Relaxed surfaces of InAl4Sb5 (I-4)

Miller indices refer to the conventional cell with roughly a = 9.8 Å, c = 6.2 Å. A slab's termination, or an adsorbate's site, needn't be the most stable one. Unless it was free, the lattice is the bulk crystal's, which may come from another functional.

A (210) slab (20 Al, 5 In and 25 Sb atoms), relaxed in r2SCAN+rVV10:
50
Lattice="6.2256 0 0 0 22.0043 0 0 0 23.3153" pbc="T T F"
Sb 4.639 21.968 6.88
Sb 4.855 4.282 7.001
Sb 4.824 8.929 6.978
Sb 4.708 13.235 7.047
Sb 4.75 17.596 7.052
In 3.462 6.6 7.743
Al 3.476 2.162 7.759
Al 3.469 11.037 7.809
Al 3.456 15.425 7.835
Al 3.463 19.783 7.775
In 6.039 0.002 9.367
Al 6.048 4.385 9.401
Al 6.048 8.842 9.367
Al 6.071 13.173 9.352
Sb 1.334 15.392 9.384
Al 6.068 17.607 9.383
Sb 1.479 2.281 9.474
Sb 1.302 6.611 9.525
Sb 1.414 11.005 9.463
Sb 1.471 19.723 9.486
Al 2.966 6.581 11.623
Sb 4.488 8.788 11.565
Al 2.992 11.005 11.63
Sb 4.662 13.106 11.642
Al 2.966 2.22 11.692
Sb 4.551 4.401 11.658
In 3.017 15.403 11.658
Sb 4.662 17.7 11.673
Al 2.992 19.801 11.685
Sb 4.488 0.014 11.75
Sb 1.302 2.191 13.79
Sb 1.479 6.52 13.842
Sb 1.471 11.083 13.829
Al 6.048 4.417 13.914
In 6.039 8.8 13.948
Al 6.068 13.199 13.932
Sb 1.334 15.414 13.932
Sb 1.414 19.801 13.853
Al 6.048 21.964 13.949
Al 6.071 17.633 13.963
Al 3.463 11.023 15.541
Al 3.456 15.381 15.48
Al 3.469 19.769 15.506
In 3.462 2.202 15.572
Al 3.476 6.639 15.557
Sb 4.855 4.52 16.314
Sb 4.75 13.21 16.263
Sb 4.708 17.571 16.268
Sb 4.824 21.877 16.337
Sb 4.639 8.838 16.436

A (132) slab (20 Al, 5 In and 25 Sb atoms), relaxed in r2SCAN+rVV10 with the first 10 atoms held:
50
Lattice="7.6229 0 0 -2.5384 17.9682 0 0 0 23.3449" pbc="T T F"
Sb 1.22 4.517 11.572
Al 6.338 3.616 11.67
Al 1.252 7.178 11.693
Sb 3.798 7.968 11.667
In 3.813 10.781 11.677
Sb -1.158 11.72 11.695
Al -1.25 14.382 11.657
Sb 1.273 15.274 11.677
Al 1.29 17.949 11.686
Sb 6.309 0.953 11.773
Sb 6.415 0.823 6.884
Sb 1.4 4.221 7.001
Sb 4.109 8.021 7.033
Sb -1.103 11.575 7.053
Sb 1.406 15.188 7.071
Al 6.676 3.288 7.794
In 1.644 6.908 7.764
Al 4.218 10.54 7.821
Al -0.88 14.09 7.828
Al 1.64 17.723 7.79
In 7.554 0.047 9.383
Al 2.511 3.627 9.372
Al 5.058 7.209 9.408
Al -0.053 10.824 9.403
Sb 2.461 11.724 9.38
Al 2.469 14.399 9.408
Sb 2.603 0.958 9.52
Sb 5.048 4.515 9.483
Sb 5.028 15.192 9.483
Sb -0.072 8.157 9.584
Sb 5.008 15.326 13.765
Sb 2.499 0.81 13.863
Sb 5.154 4.561 13.87
Al 5.048 7.227 13.936
Sb -0.037 8.108 13.854
Al 2.493 14.442 13.95
Al 7.563 0.027 13.972
In 2.487 3.634 13.965
Al -0.04 10.788 13.97
Sb 2.456 11.756 13.967
Al 1.599 6.918 15.547
Al 4.151 10.478 15.519
Al 1.695 17.714 15.538
Al 6.761 3.356 15.574
In -0.886 14.1 15.589
Sb 6.523 0.822 16.314
Sb 3.925 7.955 16.259
Sb -1.145 11.411 16.335
Sb 1.574 15.212 16.355
Sb 1.367 4.451 16.462

A (310) slab (32 Al, 8 In and 40 Sb atoms), relaxed in r2SCAN+rVV10:
80
Lattice="6.2256 0 0 0 31.1187 0 0 0 26.7875" pbc="T T F"
Sb 1.885 6.699 7.636
Sb 4.495 22.368 7.613
Sb 3.833 27.134 7.659
Sb 1.99 2.38 8.045
Sb 4.675 17.961 7.979
Al 3.184 24.601 8.296
Al 1.11 9.122 8.549
Sb 4.649 13.06 8.613
Al 3.322 20.178 8.588
Al 0.631 4.613 8.653
In 3.432 15.588 8.958
In 0.618 0.15 9.056
Sb 1.727 28.566 9.194
Al 2.944 11.012 9.312
Al 5.828 26.895 9.515
Sb 4.832 9.079 9.561
Al 3.361 6.858 9.842
Sb 1.028 24.638 9.763
Al 5.851 22.394 9.927
Sb 4.811 4.669 10.331
Al 5.989 18.072 10.313
Sb 1.27 20.295 10.257
Al 3.214 2.491 10.448
Sb 1.207 15.814 10.691
Sb 4.641 0.227 10.904
Al 5.987 13.519 10.929
Sb 1.597 11.631 11.544
Al 3.054 29.196 11.458
Sb 4.611 27.127 11.843
In 0.084 9.319 11.958
In 2.787 24.963 12.012
Sb 1.864 7.096 12.108
Sb 4.419 22.654 12.173
Sb 4.36 18.332 12.445
Al 2.818 20.535 12.444
Al 0.191 5.021 12.457
Sb 1.57 2.734 12.581
Al 2.931 16.093 12.756
Al 6.208 0.594 13.071
Sb 4.586 13.992 13.203
Sb 1.473 29.574 13.584
Al 3.095 11.853 13.716
Al 6.044 27.473 14.032
Sb 4.682 9.714 14.207
Al 3.304 7.427 14.33
Al 5.931 23.031 14.344
Sb 1.247 25.234 14.342
Sb 1.306 20.913 14.614
Sb 4.977 5.351 14.68
In 3.197 3.129 14.829
In 5.9 18.604 14.776
Sb 1.498 16.44 14.945
Sb 4.71 0.817 15.243
Al 6.167 14.37 15.329
Sb 1.528 12.221 15.883
Al 2.875 30.047 15.859
Sb 4.32 27.752 16.097
Al 0.101 9.957 16.339
Sb 1.698 7.779 16.457
Sb 4.382 23.272 16.53
Al 2.876 25.494 16.475
Al 0.249 5.589 16.946
Al 2.738 21.172 16.86
Sb 4.141 18.928 17.025
Sb 1.719 3.369 17.227
Al 2.716 16.671 17.273
Al 6.057 1.436 17.476
Sb 4.84 15 17.594
In 3.731 12.297 17.731
In 0.32 27.978 17.83
Al 3.744 7.835 18.134
Al 4.223 3.326 18.238
Al 0.21 23.389 18.199
Sb 1.536 30.506 18.175
Al 0.071 18.965 18.491
Sb 5.103 10.067 18.743
Sb 1.562 25.605 18.808
Sb 0.72 16.432 19.128
Sb 4.998 5.749 19.152
Sb 1.382 21.198 19.175

A (100) slab (24 Al, 6 In and 30 Sb atoms), relaxed in r2SCAN+rVV10 with the first 24 atoms held:
60
Lattice="9.8406 0 0 0 12.4513 0 0 0 29.1009" pbc="T T F"
In 4.92 3.113 12.09
Sb 0 4.669 12.09
In 4.92 9.338 12.09
Sb 0 10.895 12.09
Al 7.9 0.002 13.072
Sb 2.878 1.475 13.121
Al 7.9 6.228 13.072
Sb 2.878 7.701 13.121
Al 0.982 3.111 14.031
Al 0.982 9.336 14.031
Sb 5.951 4.751 14.132
Sb 5.951 10.976 14.132
Sb 8.81 1.638 14.969
Sb 8.81 7.863 14.969
Al 3.939 6.224 15.07
Al 3.939 12.449 15.07
Al 6.861 3.115 16.029
Sb 2.042 4.588 15.98
Al 6.861 9.34 16.029
Sb 2.042 10.814 15.98
In 0 0 17.011
Sb 4.92 1.556 17.011
In 0 6.226 17.011
Sb 4.92 7.782 17.011
Sb 5.536 2.091 7.248
Sb 7.497 4.149 7.912
Sb 7.576 10.616 7.966
In 0.276 11.675 8.011
Al 3.456 2.757 8.686
Al 2.095 9.84 8.769
Sb 0.817 7.596 8.933
Al 6.107 0.111 9.023
Sb 1.052 1.708 9.149
Al 6.179 5.692 9.549
Al 8.874 9.351 9.999
Al 8.799 3.171 10.095
Sb 3.767 4.893 10.147
Sb 4.023 11.081 10.05
Sb 6.994 7.717 11.042
Al 1.96 0.03 11.099
Sb 7.01 1.481 11.111
Al 1.772 6.402 11.093
Al 3.145 3.284 18.008
Al 2.964 9.375 18.001
Sb 7.754 10.816 17.992
Sb 7.765 4.605 18.058
Al 5.965 0.056 19.005
Sb 1.154 1.777 18.961
Sb 0.897 7.974 19.046
Al 5.885 6.239 19.101
Al 8.582 2.577 19.549
Sb 3.869 11.048 19.957
Al 8.652 9.449 20.081
Sb 4.101 4.484 20.164
Al 2.824 6.729 20.325
Al 1.465 12.096 20.421
Sb 7.184 7.5 21.136
In 4.643 8.562 21.09
Sb 7.265 1.037 21.188
Sb 9.224 11.429 21.856
